Relaxed structures from a DFT study of an N vacancy near the interface of Al2O3 on GaN(0001)

They can include metastable forms and reference structures, such as a clean host or a free molecule. Learned potentials proposed many of the starting structures, and made any amorphous part.

A periodic cell (Al104Ga150H8N149O158, net moment 1 μB), relaxed in HSE06:
569
Lattice="11.037 11.47 0 -11.92 11.47 0 -0.3313 -0.3754 23.6772" pbc="T T T"
N -3.619 5.499 0.039
N 0.793 10.09 0.041
N -4.059 16.969 0.046
N 0.352 21.557 0.039
N 2.526 4.003 0.075
N -0.526 4.784 0.117
N -3.178 13.928 0.12
N 8.295 13.925 0.113
N 2.083 15.477 0.082
N -0.966 16.257 0.129
N 0.335 1.684 0.189
N 4.747 6.267 0.167
N -4.516 8.556 0.153
N 6.96 8.556 0.156
N -7.573 9.365 0.188
N 3.902 9.366 0.187
N -5.38 11.643 0.238
N 6.094 11.642 0.239
N -0.106 13.159 0.201
N 4.306 17.738 0.171
N 1.682 7.063 0.253
N -1.434 7.834 0.288
N -2.323 10.89 0.284
N 9.153 10.888 0.283
N 1.241 18.533 0.26
N -1.877 19.303 0.295
Ga -8.934 10.627 0.742
Ga 2.544 10.629 0.745
Ga -6.76 12.954 0.674
Ga 4.716 12.955 0.676
Ga -9.763 13.661 0.695
Ga 1.716 13.667 0.706
Ga -4.565 15.209 0.678
Ga 6.911 15.209 0.672
Ga -7.608 15.94 0.746
Ga -1.005 3.006 0.762
Ga 1.223 5.241 0.794
Ga -1.904 6.004 0.794
Ga -4.923 6.752 0.771
Ga 3.48 7.574 0.816
Ga 0.341 8.358 0.831
Ga -5.81 9.828 0.829
Ga 5.664 9.828 0.831
Ga -0.514 11.338 0.803
Ga -1.445 14.481 0.777
Ga 3.868 15.941 0.752
Ga 0.782 16.714 0.806
Ga -2.345 17.475 0.807
Ga -5.367 18.221 0.774
Ga 3.039 19.045 0.821
Ga -0.101 19.828 0.837
Ga -0.956 22.805 0.798
Ga -2.794 9.085 0.883
Ga 8.682 9.084 0.886
Ga -3.619 12.201 0.856
Ga 7.856 12.199 0.852
N 2.111 2.195 2.664
N -0.982 2.966 2.712
N 4.309 4.491 2.707
N 1.224 5.258 2.736
N -1.871 6.017 2.743
N -4.95 6.789 2.732
N 6.526 6.787 2.734
N -8.939 10.62 2.707
N 2.538 10.622 2.711
N -0.526 11.374 2.745
N -6.735 12.913 2.665
N 4.741 12.913 2.667
N 1.669 13.673 2.677
N -1.419 14.444 2.728
N -4.525 15.2 2.679
N 6.951 15.2 2.673
N 3.863 15.962 2.715
N 0.784 16.734 2.748
N -0.969 22.84 2.739
N 3.434 7.562 2.753
N 0.352 8.331 2.766
N -2.756 9.092 2.807
N 8.718 9.089 2.81
N -5.83 9.855 2.766
N 5.643 9.852 2.768
N -3.631 12.162 2.782
N 7.842 12.158 2.778
N -2.311 17.486 2.758
N 2.994 19.034 2.758
N -0.091 19.8 2.772
Ga 2.551 3.969 3.343
Ga -8.488 12.403 3.34
Ga 2.988 12.407 3.345
Ga -6.281 14.686 3.333
Ga 5.196 14.687 3.332
Ga 0.351 1.694 3.352
Ga -0.547 4.745 3.367
Ga -3.641 5.499 3.356
Ga 4.758 6.273 3.358
Ga 1.67 7.041 3.383
Ga -1.421 7.802 3.386
Ga -4.521 8.569 3.407
Ga 6.952 8.566 3.41
Ga -7.61 9.357 3.374
Ga 3.864 9.354 3.376
Ga 0.794 10.11 3.405
Ga -2.3 10.883 3.402
Ga 9.176 10.882 3.399
Ga -5.413 11.656 3.37
Ga 6.062 11.653 3.369
Ga -0.089 13.168 3.363
Ga -3.195 13.956 3.374
Ga 8.28 13.952 3.365
Ga 2.105 15.448 3.364
Ga -0.981 16.221 3.392
Ga -4.084 16.97 3.365
Ga 4.32 17.744 3.359
Ga 1.23 18.515 3.397
Ga -1.865 19.273 3.394
Ga 0.353 21.581 3.403
N 0.345 1.685 5.309
N 2.547 3.965 5.295
N -0.556 4.736 5.314
N -3.633 5.515 5.309
N 4.749 6.288 5.314
N 1.657 7.028 5.329
N -1.414 7.803 5.338
N 3.858 9.345 5.329
N -7.61 9.353 5.325
N 9.18 10.875 5.347
N 6.069 11.644 5.319
N -5.401 11.65 5.32
N -8.495 12.398 5.299
N 2.979 12.403 5.304
N -0.095 13.16 5.321
N -3.182 13.939 5.331
N 8.289 13.932 5.321
N -6.279 14.692 5.295
N 5.198 14.693 5.294
N 2.096 15.453 5.322
N -0.982 16.219 5.346
N -4.08 16.987 5.319
N 4.317 17.759 5.313
N 1.221 18.511 5.345
N -1.861 19.275 5.344
N 0.342 21.572 5.346
N -4.508 8.586 5.351
N 6.959 8.581 5.354
N 0.783 10.097 5.35
N -2.293 10.877 5.351
Ga 4.311 4.497 5.924
Ga 1.214 5.229 5.926
Ga -6.735 12.915 5.949
Ga 4.742 12.916 5.949
Ga 6.962 15.206 5.948
Ga 3.871 15.969 5.927
Ga -0.091 -0.09 5.99
Ga 2.102 2.19 5.964
Ga -0.978 2.951 5.965
Ga -1.87 6.021 5.958
Ga -4.949 6.793 5.95
Ga 6.516 6.791 5.963
Ga 3.416 7.556 5.956
Ga 0.347 8.308 5.985
Ga -2.727 9.085 5.981
Ga 8.739 9.087 5.977
Ga -5.841 9.867 5.961
Ga 5.625 9.862 5.964
Ga -8.933 10.624 5.975
Ga 2.543 10.626 5.976
Ga -0.528 11.382 5.994
Ga -3.631 12.149 5.964
Ga 7.84 12.144 5.96
Ga 1.661 13.67 5.976
Ga -1.413 14.431 5.982
Ga -4.517 15.206 5.955
Ga 0.78 16.73 5.99
Ga -2.317 17.492 5.971
Ga 2.99 19.035 5.954
Ga -0.1 19.788 5.989
N 2.094 2.181 7.925
N -0.974 2.929 7.924
N -4.066 3.742 7.897
N 4.306 4.514 7.869
N 1.19 5.179 7.869
N -1.87 6.024 7.909
N -4.936 6.815 7.894
N 6.511 6.81 7.912
N -8.053 7.574 7.904
N 3.383 7.557 7.919
N 0.366 8.289 7.949
N -2.696 9.081 7.934
N 8.753 9.085 7.928
N -5.839 9.879 7.909
N 5.614 9.871 7.911
N -8.944 10.623 7.924
N 2.534 10.63 7.923
N -11.999 11.366 7.946
N -0.509 11.368 7.95
N -3.623 12.138 7.917
N 7.841 12.13 7.913
N -6.746 12.921 7.896
N 4.731 12.923 7.896
N 1.653 13.673 7.936
N -1.403 14.42 7.942
N -4.512 15.21 7.905
N 3.869 15.984 7.871
N -2.326 17.49 7.922
N -0.099 19.78 7.943
N 0.77 16.732 7.962
Ga -2.752 2.444 8.533
Ga 2.565 3.96 8.519
Ga -0.592 4.725 8.548
Ga -6.708 6.302 8.49
Ga 4.733 6.304 8.519
Ga 1.635 6.942 8.543
Ga -4.488 8.615 8.517
Ga 6.965 8.613 8.521
Ga -7.61 9.363 8.541
Ga 3.844 9.351 8.548
Ga -3.186 13.925 8.54
Ga -6.293 14.708 8.504
Ga 5.192 14.708 8.502
Ga 2.127 15.452 8.543
Ga 0.345 1.662 8.62
Ga -3.633 5.53 8.554
Ga -1.389 7.779 8.604
Ga -10.688 10.08 8.612
Ga 0.799 10.072 8.609
Ga -2.278 10.877 8.578
Ga 9.188 10.875 8.576
Ga -5.406 11.674 8.553
Ga 6.059 11.666 8.554
Ga -8.498 12.397 8.582
Ga 2.979 12.405 8.582
Ga -0.092 13.137 8.63
Ga -1.023 16.219 8.579
Ga -4.095 17.001 8.564
Ga 1.234 18.527 8.576
Ga -1.861 19.257 8.586
N -6.688 6.331 10.413
N 4.686 6.372 10.448
N -4.456 8.672 10.449
N -6.305 14.748 10.43
N 5.196 14.741 10.426
N -2.738 2.462 10.468
N 2.583 4.007 10.479
N -0.614 4.745 10.518
N -3.648 5.55 10.516
N 6.979 8.67 10.453
N -7.615 9.386 10.482
N 3.846 9.4 10.486
N -2.25 10.891 10.525
N 9.217 10.886 10.524
N -5.43 11.728 10.5
N 6.044 11.725 10.501
N -8.528 12.414 10.538
N 2.961 12.421 10.538
N -3.185 13.937 10.475
N 2.158 15.461 10.505
N -4.141 17.02 10.527
N -1.854 19.226 10.54
N 0.345 1.639 10.619
N -1.308 7.757 10.565
N -10.671 10.022 10.578
N 0.822 10.037 10.568
N -0.095 13.116 10.627
N -1.055 16.224 10.554
N 1.259 18.507 10.56
Ga 1.216 5.327 10.871
Ga -4.078 3.734 11.045
Ga 0.775 16.696 11.004
Ga -1 2.938 11.127
Ga 4.351 4.578 11.074
Ga -4.954 6.88 11.069
Ga 6.463 6.888 11.084
Ga -7.983 7.596 11.083
Ga -2.656 9.107 11.093
Ga 8.768 9.111 11.092
Ga -5.828 9.927 11.057
Ga 5.632 9.931 11.066
Ga -1.45 14.408 11.142
Ga -4.541 15.198 11.051
Ga 3.938 16.038 11.07
Ga 2.113 2.246 11.192
Ga 3.382 7.666 11.192
Ga -8.935 10.626 11.207
Ga 2.546 10.647 11.211
Ga -3.635 12.149 11.166
Ga 7.841 12.15 11.162
Ga -6.775 13.004 11.16
Ga 4.713 13.009 11.163
Ga 1.682 13.702 11.205
Ga -1.919 6.032 11.268
Ga 0.481 8.252 11.325
Ga -11.986 11.274 11.29
Ga -0.503 11.279 11.294
Ga -2.405 17.498 11.271
Ga -0.103 19.711 11.252
O 1.081 5.114 12.742
H -3.588 12.112 12.706
H 7.882 12.116 12.702
O -4.881 7.398 12.833
O 6.601 7.395 12.846
O 0.647 16.509 12.835
O -7.584 7.518 12.883
O 3.935 7.525 12.939
O -2.391 8.979 12.925
O -6.132 10.001 12.872
O 5.348 10.002 12.883
O -7.108 13.404 12.935
O 4.366 13.422 12.934
O -4.604 14.845 12.873
O 6.88 14.856 12.868
O -7.149 16.248 12.92
O 4.323 16.255 12.918
O -2.834 20.439 12.921
O 1.848 2.527 13.031
O 1.399 13.943 13.047
O -1.08 3.035 13.06
O -2.435 6.15 13.128
O -0.229 10.72 13.09
O -8.912 10.852 13.097
O 2.571 10.853 13.101
O -1.527 14.483 13.079
O -2.88 17.609 13.138
O -0.677 22.187 13.09
O 0.223 7.886 13.223
O -0.21 19.332 13.164
Al 0.512 3.655 13.748
Al -3.323 7.687 13.662
Al -6.318 14.775 13.742
Al 5.165 14.787 13.741
Al -3.759 19.149 13.668
Al -6.17 8.389 13.803
Al 5.329 8.395 13.829
Al 0.065 15.068 13.789
Al -2.747 2.917 13.874
Al 4.061 6.071 13.936
Al 0.86 6.398 13.923
Al -7.297 10.897 13.928
Al 4.18 10.891 13.941
Al -3.197 14.38 13.883
Al 3.595 17.554 13.913
Al 0.395 17.855 13.94
Al -0.901 9.227 14.076
Al -1.338 20.687 14.063
Al -10.341 11.149 14.311
Al 1.139 11.163 14.314
Al -9.102 13.9 14.535
Al 2.396 13.888 14.535
O 2.445 6.184 14.749
O 8.216 12.814 14.74
O -0.271 5.24 14.791
O -3.27 12.81 14.752
O -0.731 16.711 14.829
O 1.992 17.677 14.752
Al -2.134 5.75 14.906
O -4.502 8.629 14.852
O 6.981 8.625 14.861
Al -2.579 17.211 14.919
O -7.215 9.429 14.968
O 4.279 9.431 14.988
O -6.396 11.948 15.011
O 5.086 11.956 15.008
O -7.803 15.067 15.004
O 3.683 15.067 15.003
O -6.387 6.872 15.056
O 5.102 6.857 15.092
O -1.845 7.633 15.106
O -2.276 19.099 15.106
O 0.418 0.797 15.164
O -2.498 4.033 15.171
O 0.717 9.662 15.249
O -2.027 10.262 15.219
O 9.452 10.257 15.211
O -8.894 12.249 15.226
O 2.591 12.239 15.232
O -0.03 12.278 15.166
O -5.27 14.454 15.226
O 6.218 14.457 15.22
O -2.949 15.495 15.181
O 0.272 21.108 15.236
O 1.33 3.175 15.342
Al -1.777 11.989 15.369
Al 9.705 11.985 15.357
O 0.911 14.633 15.36
Al -4.902 12.648 15.586
Al 6.582 12.653 15.58
O -3.947 5.95 15.665
O -4.381 17.42 15.677
Al -3.505 9.643 15.938
Al 7.978 9.646 15.94
Al -4.97 7.331 16.121
Al 6.517 7.33 16.142
Al -4.009 4.229 16.285
Al -4.455 15.696 16.292
Al 2.434 6.491 16.498
O -4.221 11.096 16.547
O 7.261 11.1 16.542
Al -7.429 12.32 16.495
Al 4.057 12.32 16.498
Al 1.989 17.967 16.501
Al 0.622 1.981 16.625
Al -0.143 5.053 16.601
Al 0.185 13.456 16.636
Al -0.591 16.543 16.631
Al -7.403 9.165 16.655
Al 4.077 9.163 16.672
Al -7.567 15.433 16.732
Al 3.909 15.434 16.731
O -1.151 1.45 16.83
O -8.886 8.223 16.836
O 2.589 8.22 16.837
O -1.59 12.926 16.84
O -1.729 5.82 16.942
O 0.76 6.484 16.875
Al 0.982 9.106 16.89
O 0.314 17.978 16.886
Al 0.536 20.565 16.888
Al -1.859 7.603 17.021
O -2.18 17.298 16.965
Al -2.297 19.08 17.023
O -3.504 8.282 17.083
O 7.979 8.286 17.087
O -5.772 12.906 17.2
O 5.711 12.909 17.197
O -6.148 8.061 17.348
O -8.101 13.843 17.295
O 3.379 13.843 17.293
O 3.239 5.219 17.416
O 5.336 8.067 17.364
O -0.705 8.892 17.436
O -5.993 15.989 17.379
O 5.485 15.99 17.373
O 2.792 16.691 17.412
O -1.15 20.371 17.439
O -0.007 3.558 17.507
O -7.504 10.759 17.455
O 3.974 10.761 17.463
O -0.443 15.036 17.513
O -2.966 3.822 17.765
O -3.41 15.295 17.775
Al -1.914 2.458 18.022
Al -2.362 13.931 18.029
Al -4.773 11.833 18.067
Al 6.707 11.834 18.065
O -10.423 12.866 18.113
O 1.062 12.872 18.122
O -9.928 9.854 18.474
O 1.55 9.857 18.477
Al -2.409 5.353 18.69
O 8.056 12.652 18.747
Al -2.854 16.831 18.7
O -3.425 12.651 18.751
O -1.783 7.203 18.988
Al -8.608 13.8 18.985
Al 2.86 13.8 18.979
O -2.221 18.691 19.004
Al -6.41 7.686 19.063
Al 5.067 7.687 19.076
Al -1.2 9.317 19.11
Al -1.648 20.778 19.119
O -5.572 10.795 19.244
O 5.906 10.799 19.246
Al -10.392 11.453 19.2
Al 1.09 11.456 19.207
Al -6.026 16.114 19.206
Al 5.451 16.113 19.199
O -0.632 11.031 19.308
O -1.076 22.494 19.314
Al 0.312 3.466 19.379
O 2.138 3.68 19.353
Al 2.927 5.326 19.372
O -6.83 6.018 19.419
O 4.648 6.018 19.426
O -7.737 8.817 19.422
O 3.738 8.819 19.427
O -2.792 10.12 19.368
O 8.682 10.121 19.37
Al -7.392 10.655 19.353
Al 4.087 10.659 19.359
Al -0.133 14.944 19.386
O 1.693 15.154 19.356
Al 2.487 16.796 19.376
O -0.919 2.199 19.499
O -0.772 4.953 19.457
O 1.669 6.647 19.457
O -1.363 13.675 19.504
O -1.213 16.433 19.456
O 1.229 18.118 19.461
O -8.53 12.076 19.596
O 2.947 12.079 19.602
O -3.939 5.2 19.704
Al 1.933 8.451 19.653
Al -2.062 11.977 19.683
Al 9.416 11.974 19.681
O -7.107 14.749 19.681
O 4.364 14.752 19.678
O -4.381 16.677 19.712
Al 1.496 19.922 19.653
Al -0.203 6.664 19.811
Al -0.641 18.139 19.821
O -4.989 8.105 19.944
Al -4.366 9.692 19.87
Al 7.109 9.696 19.875
O 6.49 8.106 19.95
O 0.103 8.501 20.078
O -0.332 19.975 20.085
O -10.34 11.189 21.135
O 1.135 11.192 21.138
O 0.537 3.623 21.308
O 3.046 5.138 21.302
O -7.505 10.624 21.32
O 3.97 10.626 21.324
O 0.094 15.1 21.314
O 2.606 16.609 21.305
O -2.603 12.103 21.415
O 8.872 12.102 21.412
O -5.185 13.571 21.355
O 6.286 13.57 21.351
O -9.442 8.654 21.471
O 2.03 8.655 21.47
O -8.515 13.755 21.547
O -6.114 16.249 21.537
O 5.363 16.25 21.534
O -2.519 3.856 21.587
Al -3.877 5.131 21.649
O -0.702 6.319 21.553
O -4.237 9.759 21.639
O 7.237 9.762 21.643
O 2.959 13.758 21.552
Al -6.678 14.418 21.564
Al 4.795 14.42 21.561
O -2.957 15.331 21.593
O -1.143 17.79 21.562
O -3.461 6.923 21.726
O -6.652 7.646 21.748
O 4.823 7.647 21.747
O -1.45 9.265 21.748
Al -8.758 11.926 21.674
Al 2.717 11.929 21.679
Al -4.317 16.603 21.658
O -3.904 18.394 21.734
O -1.894 20.733 21.747
Al 0.472 9.598 21.77
Al 0.033 21.065 21.766
Al 2.236 3.644 21.861
Al -0.873 4.519 21.907
Al -4.85 8.071 21.891
Al 6.627 8.073 21.895
Al -3.574 13.609 21.911
Al 7.899 13.606 21.904
Al 1.793 15.118 21.867
Al -1.313 15.992 21.922
Al 4.476 5.899 21.983
Al -7.818 9.007 22.009
Al 3.656 9.008 22.009
Al 4.036 17.37 21.987
Al -1.852 7.527 22.141
Al -2.714 10.479 22.142
Al 8.763 10.478 22.141
Al -2.295 18.998 22.148
H -0.019 1.286 22.848
H 1.347 6.716 22.912
H -5.673 11.236 22.897
H 5.798 11.233 22.897
H -0.46 12.764 22.859
H 0.905 18.185 22.919
N -8.827 11.981 23.65
N 2.648 11.984 23.655
N -6.66 14.336 23.654
N 4.815 14.338 23.655
